Relaxed structures: Pm-3m BaSnO3(100) on P63/mmc WSe2(0001)

5 cells of BaSnO3(100) on 9 of WSe2(0001), with [011] along [1-100]; the film is strained by +1.8% and −2.0% in the plane and +0.3% along its normal. The learned potential PET-MAD placed the film on the substrate, for up to three pairs of terminations. DFT then relaxed up to 6 Å on each side of the interface, with the rest of the substrate held and the rest of the film rigid, and the same atoms of each slab alone.

The interface (25 Ba, 75 O, 72 Se, 25 Sn and 36 W atoms), relaxed in r2SCAN+rVV10:
233
Lattice="0 5.7146 0 -14.8469 -2.8573 0 0 0 57.6" pbc="T T F"
Se -13.191 -1.912 6.522
Se -14.841 0.946 6.522
Se -11.541 0.946 6.522
Se -8.242 0.946 6.522
Se -4.942 0.946 6.522
Se -1.643 0.946 6.522
Se -9.892 3.803 6.522
Se -6.592 3.803 6.522
Se -3.293 3.803 6.522
W -14.843 -0.959 8.185
W -11.544 -0.959 8.185
W -8.245 -0.959 8.185
W -13.194 1.898 8.185
W -9.894 1.898 8.185
W -6.595 1.898 8.185
W -3.296 1.898 8.185
W -4.945 4.755 8.185
W -1.646 4.755 8.185
Se -13.193 -1.912 9.846
Se -14.843 0.945 9.846
Se -11.544 0.945 9.846
Se -8.245 0.945 9.846
Se -4.945 0.945 9.846
Se -1.646 0.945 9.846
Se -9.894 3.803 9.846
Se -6.595 3.802 9.846
Se -3.296 3.803 9.846
Se -11.548 -0.952 13.162
Se -8.248 -0.952 13.162
Se -4.949 -0.952 13.162
Se -13.197 1.905 13.162
Se -9.898 1.905 13.162
Se -6.599 1.905 13.162
Se -3.299 1.905 13.162
Se 0 1.905 13.162
Se -1.65 4.762 13.162
W -13.197 -1.905 14.828
W -9.898 -1.905 14.828
W -11.548 0.952 14.828
W -8.248 0.952 14.828
W -4.949 0.952 14.828
W -1.65 0.952 14.828
W -6.599 3.81 14.828
W -3.299 3.81 14.828
W 0 3.81 14.828
Se -11.548 -0.952 16.494
Se -8.248 -0.952 16.494
Se -4.949 -0.952 16.494
Se -13.197 1.905 16.494
Se -9.898 1.905 16.494
Se -6.599 1.905 16.494
Se -3.299 1.905 16.494
Se 0 1.905 16.494
Se -1.65 4.762 16.494
Se -13.197 -1.905 19.703
Se -9.898 -1.905 19.703
Se -11.548 0.952 19.703
Se -8.248 0.952 19.703
Se -4.949 0.952 19.703
Se -1.65 0.952 19.703
Se -6.599 3.81 19.703
Se -3.299 3.81 19.703
Se 0 3.81 19.703
W -11.548 -0.952 21.37
W -8.248 -0.952 21.37
W -4.949 -0.952 21.37
W -13.197 1.905 21.37
W -9.898 1.905 21.37
W -6.599 1.905 21.37
W -3.299 1.905 21.37
W 0 1.905 21.37
W -1.65 4.762 21.37
Se -13.197 -1.905 23.036
Se -9.898 -1.905 23.036
Se -11.548 0.952 23.036
Se -8.248 0.952 23.036
Se -4.949 0.952 23.036
Se -1.65 0.952 23.036
Se -6.599 3.81 23.036
Se -3.299 3.81 23.036
Se 0 3.81 23.036
Se -13.193 -0.017 26.275
Se -9.895 -0.012 26.292
Se -6.595 -0.013 26.271
Se -3.3 -0.009 26.302
Se -11.55 2.845 26.292
Se -8.252 2.842 26.276
Se -4.947 2.842 26.29
Se -1.652 2.842 26.289
Se -0.004 5.7 26.27
W -14.837 -0.974 27.94
W -8.229 -0.97 27.941
W -13.217 1.887 27.939
W -6.609 1.884 27.941
W -11.555 -0.962 27.953
W -9.89 1.895 27.953
W -3.3 1.897 27.964
W -4.968 4.749 27.951
W -1.632 4.749 27.95
Se -13.198 -0.008 29.612
Se -9.874 -0.017 29.598
Se -6.599 -0.01 29.628
Se -3.3 -0.023 29.597
Se -11.574 2.84 29.595
Se -8.249 2.849 29.614
Se -4.973 2.847 29.608
Se -1.626 2.847 29.607
Se 0 5.704 29.626
O -13.701 -1.471 32.505
O -7.75 -1.466 32.518
O -13.719 1.391 32.519
O -7.768 1.386 32.504
O -4.802 1.376 32.536
O -1.818 1.376 32.535
O -10.722 -1.484 32.555
Sn -9.253 -0.047 32.555
Sn -3.311 -0.047 32.556
O -10.747 1.37 32.554
Sn -12.215 2.81 32.554
Sn -6.274 2.81 32.569
Sn -0.347 2.81 32.568
O -4.793 4.237 32.559
O -1.828 4.238 32.558
Ba -12.218 -0.048 34.532
Ba -6.281 -0.048 34.535
Ba -0.342 -0.048 34.535
Ba -9.251 2.81 34.532
Ba -3.311 2.81 34.539
O -9.227 -0.044 34.577
O -3.311 -0.038 34.581
O -12.243 2.812 34.577
O -6.296 2.803 34.585
O -0.327 2.803 34.584
O -13.706 -1.48 36.643
O -10.737 -1.474 36.626
O -7.769 -1.481 36.64
Sn -9.249 -0.048 36.64
Sn -3.312 -0.047 36.64
O -13.702 1.377 36.64
O -10.733 1.383 36.627
O -7.764 1.377 36.645
O -4.796 1.382 36.637
O -1.827 1.381 36.638
Sn -12.221 2.809 36.639
Sn -6.283 2.808 36.644
Sn -0.341 2.808 36.644
O -4.798 4.238 36.631
O -1.827 4.237 36.631
Ba -12.22 -0.048 38.696
O -9.251 -0.048 38.696
Ba -6.281 -0.048 38.696
O -3.312 -0.049 38.696
Ba -0.342 -0.048 38.696
O -12.22 2.809 38.696
Ba -9.251 2.809 38.696
O -6.281 2.809 38.696
Ba -3.312 2.809 38.696
O -0.342 2.809 38.696
O -13.704 -1.477 40.763
O -10.735 -1.477 40.763
O -7.766 -1.477 40.763
Sn -9.251 -0.048 40.763
Sn -3.312 -0.049 40.763
O -13.704 1.38 40.763
O -10.735 1.38 40.763
O -7.766 1.38 40.763
O -4.796 1.38 40.763
O -1.827 1.38 40.763
Sn -12.22 2.809 40.763
Sn -6.281 2.809 40.763
Sn -0.342 2.809 40.763
O -4.796 4.237 40.763
O -1.827 4.237 40.763
Ba -12.22 -0.048 42.831
O -9.251 -0.048 42.831
Ba -6.281 -0.048 42.831
O -3.312 -0.049 42.831
Ba -0.342 -0.048 42.831
O -12.22 2.809 42.831
Ba -9.251 2.809 42.831
O -6.281 2.809 42.831
Ba -3.312 2.809 42.831
O -0.342 2.809 42.831
O -13.704 -1.477 44.898
O -10.735 -1.477 44.898
O -7.766 -1.477 44.898
Sn -9.251 -0.048 44.898
Sn -3.312 -0.049 44.898
O -13.704 1.38 44.898
O -10.735 1.38 44.898
O -7.766 1.38 44.898
O -4.796 1.38 44.898
O -1.827 1.38 44.898
Sn -12.22 2.809 44.898
Sn -6.281 2.809 44.898
Sn -0.342 2.809 44.898
O -4.796 4.237 44.898
O -1.827 4.237 44.898
Ba -12.221 -0.05 46.934
Ba -6.282 -0.05 46.934
Ba -0.344 -0.05 46.934
Ba -9.252 2.807 46.934
Ba -3.313 2.807 46.934
O -9.25 -0.049 46.962
O -3.311 -0.049 46.962
O -12.219 2.808 46.962
O -6.281 2.808 46.962
O -0.342 2.808 46.962
O -13.704 -1.48 49.011
O -10.735 -1.48 49.012
O -7.765 -1.48 49.011
Sn -9.249 -0.051 49.035
Sn -3.31 -0.051 49.035
O -13.704 1.378 49.012
O -10.734 1.377 49.011
O -7.765 1.378 49.012
O -4.795 1.377 49.011
O -1.826 1.378 49.012
Sn -12.219 2.807 49.035
Sn -6.28 2.807 49.035
Sn -0.341 2.807 49.035
O -4.796 4.235 49.012
O -1.826 4.235 49.011
Ba -12.217 -0.05 50.953
Ba -6.278 -0.05 50.953
Ba -0.339 -0.05 50.953
Ba -9.248 2.808 50.953
Ba -3.309 2.808 50.953
O -9.25 -0.052 51.076
O -3.311 -0.052 51.076
O -12.219 2.805 51.076
O -6.28 2.805 51.076
O -0.342 2.805 51.076

The strained slab of Pm-3m BaSnO3(100) alone (25 Ba, 75 O and 25 Sn atoms), relaxed in r2SCAN+rVV10:
125
Lattice="0 5.7146 0 -14.8469 -2.8573 0 0 0 32" pbc="T T F"
O -13.707 -1.482 6.739
O -10.737 -1.482 6.738
O -7.769 -1.483 6.738
O -13.707 1.375 6.739
O -10.737 1.375 6.739
O -7.767 1.374 6.739
O -4.798 1.375 6.739
O -1.829 1.374 6.738
O -4.799 4.233 6.739
O -1.83 4.231 6.739
Sn -9.253 -0.054 6.755
Sn -3.314 -0.054 6.754
Sn -12.222 2.804 6.755
Sn -6.283 2.804 6.755
Sn -0.345 2.804 6.754
Ba -12.223 -0.053 8.732
Ba -6.284 -0.053 8.732
Ba -0.344 -0.053 8.731
Ba -9.253 2.804 8.732
Ba -3.314 2.804 8.732
O -9.252 -0.054 8.775
O -3.314 -0.053 8.775
O -12.223 2.804 8.775
O -6.284 2.804 8.775
O -0.344 2.803 8.775
O -13.708 -1.483 10.832
O -10.738 -1.481 10.832
O -7.768 -1.482 10.833
Sn -9.253 -0.053 10.84
Sn -3.314 -0.053 10.84
O -13.706 1.375 10.832
O -10.737 1.376 10.832
O -7.768 1.375 10.832
O -4.799 1.375 10.832
O -1.83 1.376 10.832
Sn -12.222 2.804 10.84
Sn -6.284 2.804 10.84
Sn -0.345 2.804 10.84
O -4.799 4.232 10.832
O -1.829 4.233 10.832
Ba -12.223 -0.052 12.895
O -9.253 -0.052 12.895
Ba -6.284 -0.052 12.895
O -3.315 -0.052 12.895
Ba -0.345 -0.052 12.895
O -12.223 2.805 12.895
Ba -9.253 2.805 12.895
O -6.284 2.805 12.895
Ba -3.315 2.805 12.895
O -0.345 2.805 12.895
O -13.707 -1.481 14.963
O -10.738 -1.481 14.963
O -7.769 -1.481 14.963
Sn -9.253 -0.052 14.963
Sn -3.315 -0.052 14.963
O -13.707 1.376 14.963
O -10.738 1.376 14.963
O -7.769 1.376 14.963
O -4.799 1.376 14.963
O -1.83 1.376 14.963
Sn -12.223 2.805 14.963
Sn -6.284 2.805 14.963
Sn -0.345 2.805 14.963
O -4.799 4.234 14.963
O -1.83 4.234 14.963
Ba -12.223 -0.052 17.03
O -9.253 -0.052 17.03
Ba -6.284 -0.052 17.03
O -3.315 -0.052 17.03
Ba -0.345 -0.052 17.03
O -12.223 2.805 17.03
Ba -9.253 2.805 17.03
O -6.284 2.805 17.03
Ba -3.315 2.805 17.03
O -0.345 2.805 17.03
O -13.707 -1.481 19.097
O -10.738 -1.481 19.097
O -7.769 -1.481 19.097
Sn -9.253 -0.052 19.097
Sn -3.315 -0.052 19.097
O -13.707 1.376 19.097
O -10.738 1.376 19.097
O -7.769 1.376 19.097
O -4.799 1.376 19.097
O -1.83 1.376 19.097
Sn -12.223 2.805 19.097
Sn -6.284 2.805 19.097
Sn -0.345 2.805 19.097
O -4.799 4.234 19.097
O -1.83 4.234 19.097
Ba -12.224 -0.054 21.133
Ba -6.285 -0.054 21.133
Ba -0.347 -0.054 21.133
Ba -9.255 2.803 21.133
Ba -3.316 2.803 21.133
O -9.253 -0.053 21.161
O -3.314 -0.053 21.161
O -12.222 2.804 21.161
O -6.284 2.804 21.161
O -0.345 2.804 21.161
O -13.707 -1.484 23.21
O -10.737 -1.483 23.211
O -7.768 -1.484 23.21
Sn -9.252 -0.055 23.234
Sn -3.313 -0.055 23.234
O -13.707 1.374 23.211
O -10.737 1.374 23.21
O -7.768 1.374 23.211
O -4.798 1.374 23.21
O -1.829 1.374 23.211
Sn -12.222 2.803 23.234
Sn -6.283 2.803 23.234
Sn -0.344 2.803 23.234
O -4.799 4.231 23.211
O -1.829 4.231 23.21
Ba -12.22 -0.053 25.152
Ba -6.281 -0.054 25.152
Ba -0.342 -0.053 25.152
Ba -9.25 2.804 25.152
Ba -3.312 2.804 25.152
O -9.253 -0.056 25.275
O -3.314 -0.056 25.275
O -12.222 2.802 25.275
O -6.283 2.802 25.275
O -0.345 2.802 25.275

The interface (25 Ba, 75 O, 72 Se, 25 Sn and 36 W atoms), relaxed in r2SCAN+rVV10:
233
Lattice="0 5.7146 0 -14.8469 -2.8573 0 0 0 60.48" pbc="T T F"
Se -13.191 -1.912 7.83
Se -14.841 0.946 7.83
Se -11.541 0.946 7.83
Se -8.242 0.946 7.83
Se -4.942 0.946 7.83
Se -1.643 0.946 7.83
Se -9.892 3.803 7.83
Se -6.592 3.803 7.83
Se -3.293 3.803 7.83
W -14.843 -0.959 9.493
W -11.544 -0.959 9.493
W -8.245 -0.959 9.493
W -13.194 1.898 9.493
W -9.894 1.898 9.493
W -6.595 1.898 9.493
W -3.296 1.898 9.493
W -4.945 4.755 9.493
W -1.646 4.755 9.493
Se -13.193 -1.912 11.154
Se -14.843 0.945 11.154
Se -11.544 0.945 11.154
Se -8.245 0.945 11.154
Se -4.945 0.945 11.154
Se -1.646 0.945 11.154
Se -9.894 3.803 11.154
Se -6.595 3.802 11.154
Se -3.296 3.803 11.154
Se -11.548 -0.952 14.47
Se -8.248 -0.952 14.47
Se -4.949 -0.952 14.47
Se -13.197 1.905 14.47
Se -9.898 1.905 14.47
Se -6.599 1.905 14.47
Se -3.299 1.905 14.47
Se 0 1.905 14.47
Se -1.65 4.762 14.47
W -13.197 -1.905 16.136
W -9.898 -1.905 16.136
W -11.548 0.952 16.136
W -8.248 0.952 16.136
W -4.949 0.952 16.136
W -1.65 0.952 16.136
W -6.599 3.81 16.136
W -3.299 3.81 16.136
W 0 3.81 16.136
Se -11.548 -0.952 17.802
Se -8.248 -0.952 17.802
Se -4.949 -0.952 17.802
Se -13.197 1.905 17.802
Se -9.898 1.905 17.802
Se -6.599 1.905 17.802
Se -3.299 1.905 17.802
Se 0 1.905 17.802
Se -1.65 4.762 17.802
Se -13.197 -1.905 21.011
Se -9.898 -1.905 21.011
Se -11.548 0.952 21.011
Se -8.248 0.952 21.011
Se -4.949 0.952 21.011
Se -1.65 0.952 21.011
Se -6.599 3.81 21.011
Se -3.299 3.81 21.011
Se 0 3.81 21.011
W -11.548 -0.952 22.678
W -8.248 -0.952 22.678
W -4.949 -0.952 22.678
W -13.197 1.905 22.678
W -9.898 1.905 22.678
W -6.599 1.905 22.678
W -3.299 1.905 22.678
W 0 1.905 22.678
W -1.65 4.762 22.678
Se -13.197 -1.905 24.344
Se -9.898 -1.905 24.344
Se -11.548 0.952 24.344
Se -8.248 0.952 24.344
Se -4.949 0.952 24.344
Se -1.65 0.952 24.344
Se -6.599 3.81 24.344
Se -3.299 3.81 24.344
Se 0 3.81 24.344
Se -11.561 -0.955 27.631
Se -8.261 -0.954 27.636
Se -4.961 -0.955 27.632
Se -13.209 1.903 27.631
Se -9.908 1.903 27.634
Se -6.611 1.903 27.633
Se -3.312 1.903 27.633
Se -0.015 1.903 27.634
Se -1.661 4.76 27.636
W -13.211 -1.908 29.298
W -9.914 -1.908 29.3
W -11.559 0.95 29.298
W -8.259 0.952 29.301
W -4.962 0.951 29.299
W -1.665 0.952 29.301
W -6.61 3.806 29.3
W -3.313 3.806 29.3
W -0.008 3.807 29.3
Se -8.262 -0.964 30.963
Se -11.568 -0.947 30.966
Se -4.961 -0.945 30.964
Se -13.202 1.91 30.967
Se -9.912 1.898 30.969
Se -6.605 1.903 30.972
Se -3.319 1.904 30.972
Se -0.011 1.897 30.968
Se -1.661 4.751 30.963
O -13.909 -2.398 34.077
O -10.944 0.462 34.079
O -4.998 0.468 34.08
O -7.979 3.304 34.077
O -2.044 3.308 34.078
Ba -13.91 0.456 34.206
Ba -7.975 0.469 34.204
Ba -2.039 0.466 34.204
Ba -10.942 3.31 34.207
Ba -5 3.304 34.208
Sn -13.913 -2.401 36.116
O -12.431 -0.968 36.148
O -9.461 -0.974 36.144
O -6.49 -0.971 36.138
Sn -10.943 0.457 36.118
Sn -5.005 0.456 36.118
O -12.425 1.888 36.15
O -0.554 1.883 36.146
Sn -7.974 3.315 36.117
Sn -2.035 3.315 36.118
O -3.519 4.744 36.146
O -0.548 4.74 36.141
O -9.456 1.883 36.152
O -6.489 1.886 36.15
O -3.521 1.887 36.156
O -13.915 -2.401 38.195
Ba -13.913 0.456 38.214
O -10.943 0.455 38.196
Ba -7.974 0.457 38.214
O -5.008 0.453 38.196
Ba -2.034 0.457 38.214
Ba -10.943 3.314 38.214
O -7.973 3.317 38.195
Ba -5.005 3.313 38.214
O -2.032 3.316 38.196
Sn -13.913 -2.401 40.255
O -12.428 -0.972 40.255
O -9.459 -0.972 40.255
O -6.489 -0.972 40.255
Sn -10.943 0.456 40.255
Sn -5.005 0.456 40.255
O -12.428 1.885 40.255
O -9.459 1.885 40.255
O -6.489 1.885 40.255
O -3.52 1.885 40.255
O -0.551 1.885 40.255
Sn -7.974 3.314 40.255
Sn -2.035 3.314 40.255
O -3.52 4.742 40.255
O -0.551 4.742 40.255
O -13.913 -2.401 42.322
Ba -13.913 0.456 42.322
O -10.943 0.456 42.322
Ba -7.974 0.456 42.322
O -5.005 0.456 42.322
Ba -2.035 0.456 42.322
Ba -10.943 3.314 42.322
O -7.974 3.314 42.322
Ba -5.005 3.314 42.322
O -2.035 3.314 42.322
Sn -13.913 -2.401 44.389
O -12.428 -0.972 44.389
O -9.459 -0.972 44.389
O -6.489 -0.972 44.389
Sn -10.943 0.456 44.389
Sn -5.005 0.456 44.389
O -12.428 1.885 44.389
O -9.459 1.885 44.389
O -6.489 1.885 44.389
O -3.52 1.885 44.389
O -0.551 1.885 44.389
Sn -7.974 3.314 44.389
Sn -2.035 3.314 44.389
O -3.52 4.742 44.389
O -0.551 4.742 44.389
O -13.913 -2.401 46.457
Ba -13.913 0.456 46.457
O -10.943 0.456 46.457
Ba -7.974 0.456 46.457
O -5.005 0.456 46.457
Ba -2.035 0.456 46.457
Ba -10.943 3.314 46.457
O -7.974 3.314 46.457
Ba -5.005 3.314 46.457
O -2.035 3.314 46.457
Sn -13.912 -2.402 48.513
O -12.426 -0.974 48.517
O -9.459 -0.973 48.517
O -6.487 -0.974 48.517
Sn -10.942 0.455 48.513
Sn -5.004 0.455 48.513
O -12.428 1.884 48.517
O -9.456 1.883 48.517
O -6.489 1.884 48.517
O -3.518 1.883 48.517
O -0.551 1.884 48.517
Sn -7.973 3.312 48.513
Sn -2.034 3.312 48.513
O -3.52 4.741 48.517
O -0.548 4.741 48.517
O -13.911 -2.404 50.577
Ba -13.913 0.454 50.628
O -10.942 0.453 50.577
Ba -7.974 0.454 50.628
O -5.003 0.453 50.577
Ba -2.035 0.454 50.628
Ba -10.944 3.312 50.628
O -7.973 3.311 50.577
Ba -5.005 3.312 50.628
O -2.034 3.311 50.577
Sn -13.912 -2.402 52.605
O -12.424 -0.977 52.624
O -9.46 -0.975 52.622
O -6.486 -0.977 52.624
Sn -10.942 0.455 52.605
Sn -5.003 0.455 52.605
O -12.429 1.882 52.622
O -9.455 1.881 52.624
O -6.49 1.882 52.622
O -3.516 1.881 52.624
O -0.552 1.882 52.622
Sn -7.973 3.312 52.605
Sn -2.034 3.312 52.605
O -3.521 4.739 52.622
O -0.547 4.738 52.624

The strained slab of Pm-3m BaSnO3(100) alone (25 Ba, 75 O and 25 Sn atoms), relaxed in r2SCAN+rVV10:
125
Lattice="0 5.7146 0 -14.8469 -2.8573 0 0 0 32" pbc="T T F"
O -13.913 -2.408 6.728
O -10.944 0.45 6.728
O -5.005 0.45 6.728
O -7.974 3.307 6.728
O -2.035 3.307 6.728
Ba -13.913 0.45 6.857
Ba -7.975 0.45 6.857
Ba -2.036 0.45 6.857
Ba -10.944 3.308 6.857
Ba -5.005 3.308 6.857
Sn -13.913 -2.407 8.765
O -12.428 -0.979 8.793
O -9.459 -0.979 8.793
O -6.49 -0.979 8.793
Sn -10.944 0.45 8.765
Sn -5.005 0.45 8.765
O -12.429 1.879 8.793
O -9.459 1.879 8.793
O -6.49 1.879 8.793
O -3.52 1.879 8.793
O -0.551 1.879 8.793
Sn -7.975 3.308 8.765
Sn -2.036 3.307 8.765
O -3.521 4.736 8.793
O -0.551 4.736 8.793
O -13.913 -2.407 10.844
O -10.944 0.451 10.844
O -5.005 0.451 10.844
O -7.975 3.308 10.844
O -2.036 3.308 10.844
Ba -13.914 0.451 10.864
Ba -7.975 0.451 10.864
Ba -2.036 0.451 10.864
Ba -10.944 3.308 10.864
Ba -5.005 3.308 10.864
Sn -13.914 -2.406 12.904
O -12.429 -0.977 12.904
O -9.46 -0.977 12.904
O -6.49 -0.977 12.904
Sn -10.944 0.451 12.904
Sn -5.006 0.451 12.904
O -12.429 1.88 12.904
O -9.46 1.88 12.904
O -6.49 1.88 12.904
O -3.521 1.88 12.904
O -0.551 1.88 12.904
Sn -7.975 3.308 12.904
Sn -2.036 3.308 12.904
O -3.521 4.737 12.904
O -0.551 4.737 12.904
O -13.914 -2.406 14.971
Ba -13.914 0.451 14.971
O -10.944 0.451 14.971
Ba -7.975 0.451 14.971
O -5.006 0.451 14.971
Ba -2.036 0.451 14.971
Ba -10.944 3.309 14.971
O -7.975 3.308 14.971
Ba -5.006 3.308 14.971
O -2.036 3.308 14.971
Sn -13.914 -2.406 17.038
O -12.429 -0.977 17.038
O -9.46 -0.977 17.038
O -6.49 -0.977 17.038
Sn -10.944 0.451 17.038
Sn -5.006 0.451 17.038
O -12.429 1.88 17.038
O -9.46 1.88 17.038
O -6.49 1.88 17.038
O -3.521 1.88 17.038
O -0.551 1.88 17.038
Sn -7.975 3.308 17.038
Sn -2.036 3.308 17.038
O -3.521 4.737 17.038
O -0.551 4.737 17.038
O -13.914 -2.406 19.106
Ba -13.914 0.451 19.106
O -10.944 0.451 19.106
Ba -7.975 0.451 19.106
O -5.006 0.451 19.106
Ba -2.036 0.451 19.106
Ba -10.944 3.309 19.106
O -7.975 3.308 19.106
Ba -5.006 3.308 19.106
O -2.036 3.308 19.106
Sn -13.913 -2.407 21.162
O -12.427 -0.979 21.166
O -9.46 -0.978 21.166
O -6.488 -0.979 21.166
Sn -10.943 0.45 21.162
Sn -5.004 0.45 21.162
O -12.429 1.879 21.166
O -9.457 1.878 21.166
O -6.49 1.879 21.166
O -3.518 1.878 21.166
O -0.551 1.879 21.166
Sn -7.974 3.307 21.162
Sn -2.035 3.307 21.162
O -3.521 4.736 21.166
O -0.549 4.735 21.166
O -13.912 -2.409 23.226
O -10.943 0.448 23.226
O -5.004 0.448 23.226
O -7.974 3.305 23.226
O -2.035 3.305 23.226
Ba -13.914 0.449 23.278
Ba -7.975 0.449 23.278
Ba -2.036 0.449 23.278
Ba -10.944 3.306 23.278
Ba -5.006 3.306 23.278
Sn -13.913 -2.408 25.255
O -12.425 -0.982 25.273
O -9.461 -0.98 25.272
O -6.486 -0.982 25.273
Sn -10.943 0.45 25.255
Sn -5.004 0.45 25.255
O -12.43 1.877 25.272
O -9.456 1.875 25.273
O -6.491 1.877 25.272
O -3.517 1.875 25.273
O -0.552 1.877 25.272
Sn -7.974 3.307 25.255
Sn -2.035 3.307 25.255
O -3.522 4.734 25.272
O -0.547 4.733 25.273
